Relaxed surfaces of Ti10Sb5Ga2Cu (Cm)

Miller indices refer to the conventional cell with roughly a = 8.0 Å, b = 13.9 Å, c = 5.4 Å, beta = 89.9°. A slab's termination, or an adsorbate's site, needn't be the most stable one. Unless it was free, the lattice is the bulk crystal's, which may come from another functional.

A (010) slab (2 Cu, 4 Ga, 10 Sb and 20 Ti atoms), relaxed in r2SCAN+rVV10:
36
Lattice="5.4528 0 0 0.0162 8.0636 0 0 0 27.1519" pbc="T T F"
Sb 1.389 1.615 7.242
Sb 4.112 6.359 7.215
Ti 0.058 4.015 7.938
Ti 2.703 4.023 7.934
Ti 4.107 1.044 8.161
Ti 1.395 6.769 8.166
Ga 0.081 8.001 9.993
Cu 2.703 8.018 9.98
Ti 1.381 2.199 10.066
Sb 4.101 3.064 10.112
Ga 1.381 4.943 10.128
Ti 4.089 5.863 10.055
Ti 4.109 0.988 11.917
Ti 1.401 6.888 11.915
Ti 0.042 3.986 12.402
Ti 2.726 3.991 12.394
Sb 1.388 1.488 12.753
Sb 4.118 6.441 12.78
Sb 4.11 2.409 14.372
Sb 1.396 5.52 14.399
Ti 0.05 8.018 14.75
Ti 2.734 8.023 14.758
Ti 1.392 2.856 15.237
Ti 4.118 5.019 15.235
Ga 1.373 0.911 17.024
Sb 4.109 7.096 17.04
Ti 4.081 1.831 17.097
Ti 1.39 6.231 17.086
Ga 0.073 3.97 17.159
Cu 2.695 3.987 17.172
Ti 1.387 2.737 18.986
Ti 4.115 5.075 18.991
Ti 0.066 8.047 19.214
Ti 2.711 8.054 19.218
Sb 4.103 2.327 19.937
Sb 1.397 5.647 19.909

A (110) slab (2 Cu, 4 Ga, 10 Sb and 20 Ti atoms), relaxed in r2SCAN+rVV10 with the first 13 atoms held:
36
Lattice="5.4528 0 0 0.0081 8.1019 0 0 0 26.8386" pbc="T T F"
Ti 4.08 7.016 10.627
Ti 1.392 5.893 12.379
Ti 4.103 2.129 12.494
Sb 1.387 3.062 12.461
Sb 4.107 4.951 12.477
Ga 0.06 8.076 12.474
Cu 2.699 8.079 12.479
Ti 4.111 7.006 14.344
Ti 1.385 1.089 14.418
Ti 0.041 3.994 14.824
Ti 2.727 3.994 14.827
Sb 1.395 6.506 15.133
Sb 4.102 1.552 15.224
Sb 1.339 2.445 7.553
Ti 4.066 3.072 7.664
Sb 4.074 5.758 7.66
Ti 1.345 5.204 7.765
Ti 0.026 0.002 8.134
Ti 2.655 0.003 8.114
Sb 4.058 1.6 9.886
Ga 1.367 6.615 9.933
Ti 2.705 4.157 10.048
Ti 0.021 4.144 10.069
Ti 1.338 1.119 10.464
Ga 1.38 2.43 16.678
Sb 4.121 5.588 16.726
Ti 0.049 8.091 17.18
Ti 2.737 8.101 17.178
Ti 4.096 3.033 17.632
Ti 1.383 4.865 17.589
Ti 1.36 1.832 19.135
Ti 4.179 6.323 19.29
Sb 4.082 1.12 19.598
Sb 1.445 6.866 19.573
Cu 2.762 4.066 19.717
Ga 0.008 4.043 19.874

A (001) slab (2 Cu, 4 Ga, 10 Sb and 20 Ti atoms), relaxed in r2SCAN+rVV10 with the first 18 atoms held:
36
Lattice="8.0637 0 0 -4.0318 7.0275 0 0 0 24.2215" pbc="T T F"
Cu 8.012 0 10.008
Ti 3.983 2.316 10.035
Ti -0.049 4.712 10.035
Sb 3.116 0 11.413
Ti 5.879 0 11.393
Ti 1.035 1.859 11.418
Sb 6.456 2.712 11.419
Sb 2.424 4.315 11.419
Ti 5.067 5.169 11.418
Ga 8.012 0 12.822
Ti 3.987 2.318 12.803
Ti -0.045 4.71 12.803
Ti 2.192 0 14.149
Ga 4.903 0 14.146
Ti 6.846 1.846 14.155
Sb 1.476 2.685 14.153
Sb 5.508 4.342 14.153
Ti 2.814 5.181 14.155
Ga 5.931 0 6.784
Ti 4.186 1.981 7.463
Ti 0.154 5.046 7.463
Sb 1.484 2.681 8.355
Sb 5.516 4.347 8.355
Ti 6.796 1.789 8.745
Ti 2.764 5.238 8.745
Ti 2.163 0 8.814
Ga 4.815 0 9.019
Cu 8.051 0 15.411
Ti 3.983 2.314 15.572
Ti -0.049 4.714 15.572
Ti 5.941 0 16.591
Ti 0.992 1.81 16.69
Ti 5.024 5.218 16.69
Sb 3.095 0 16.992
Sb 6.454 2.721 17.031
Sb 2.422 4.307 17.031

A (101) slab (5 Cu, 10 Ga, 25 Sb and 50 Ti atoms), relaxed in r2SCAN+rVV10 with the first 24 atoms held:
90
Lattice="9.7252 0 0 0 14.0549 0 0 0 24.9984" pbc="T T F"
Ti 5.124 5.181 10.708
Ti 5.124 8.874 10.708
Sb 9.723 7.027 10.867
Ga 3.389 0 11.871
Ti 8.11 1.859 11.965
Ti 8.11 12.196 11.965
Sb 2.892 4.342 12.216
Sb 2.892 9.713 12.216
Cu 4.881 7.027 12.449
Ti 7.424 7.027 12.4
Ga 0.072 0 12.518
Ti 4.894 2.316 12.473
Ti 0.056 4.71 12.506
Ti 0.056 9.345 12.506
Ti 4.894 11.739 12.473
Ti 2.298 7.027 12.615
Sb 6.96 4.315 12.745
Sb 6.96 9.74 12.745
Ti 1.786 1.846 12.968
Ti 1.786 12.209 12.968
Sb 6.385 0 13.127
Ga 0.051 7.027 14.132
Ti 4.772 5.169 14.226
Ti 4.772 8.886 14.226
Ga 7.134 0 7.421
Sb 9.424 4.456 7.497
Sb 9.424 9.599 7.497
Ga 0.068 0 7.711
Ti 5.227 1.715 7.729
Ti 5.227 12.34 7.729
Sb 3.884 4.268 7.901
Cu 1.88 7.027 7.895
Sb 3.884 9.787 7.901
Ti 1.656 2.405 8.042
Ti 1.656 11.65 8.042
Ti 6.674 4.808 8.154
Ti 4.605 7.027 8.184
Ti 6.674 9.247 8.154
Sb 3.194 0 8.289
Ti 8.922 7.027 8.27
Ti 8.383 2.054 8.566
Ti 8.383 12.001 8.566
Ti 1.739 5.138 9.577
Ti 1.739 8.917 9.577
Ga 6.737 7.027 9.696
Sb 6.221 2.719 10.046
Sb 6.221 11.336 10.046
Ti 5.655 0 10.142
Cu 8.35 0 10.072
Ti 1.175 0 10.225
Ti 3.372 2.28 10.178
Ti 8.239 4.729 10.223
Ti 8.239 9.326 10.223
Ti 3.372 11.775 10.178
Ga 3.368 7.027 10.302
Sb 0.572 2.735 10.52
Sb 0.572 11.32 10.52
Sb 9.272 2.709 14.455
Sb 9.272 11.346 14.455
Cu 1.546 0 14.729
Ti 1.558 4.715 14.734
Ga 6.469 7.027 14.733
Ti 1.558 9.34 14.734
Ti 4.102 0 14.837
Ti 6.469 2.331 14.805
Ti 6.469 11.724 14.805
Ti 8.734 0 14.89
Sb 3.634 2.719 14.929
Sb 3.634 11.336 14.929
Ti 8.179 5.193 15.326
Ti 8.179 8.862 15.326
Sb 3.036 7.027 15.355
Ga 6.54 0 16.37
Ti 1.466 1.994 16.361
Ti 1.466 12.061 16.361
Ti 0.671 7.027 16.672
Ti 8.089 2.219 16.941
Ti 3.15 4.678 16.87
Ti 5.242 7.027 16.874
Ti 3.15 9.377 16.87
Ti 8.089 11.836 16.941
Cu 7.819 7.027 17.043
Sb 6.009 4.287 17.06
Sb 6.009 9.768 17.06
Ti 4.76 1.675 17.197
Ti 4.76 12.38 17.197
Sb 0.389 4.396 17.445
Sb 0.389 9.659 17.445
Ga 2.827 0 17.491
Sb 9.663 0 17.665
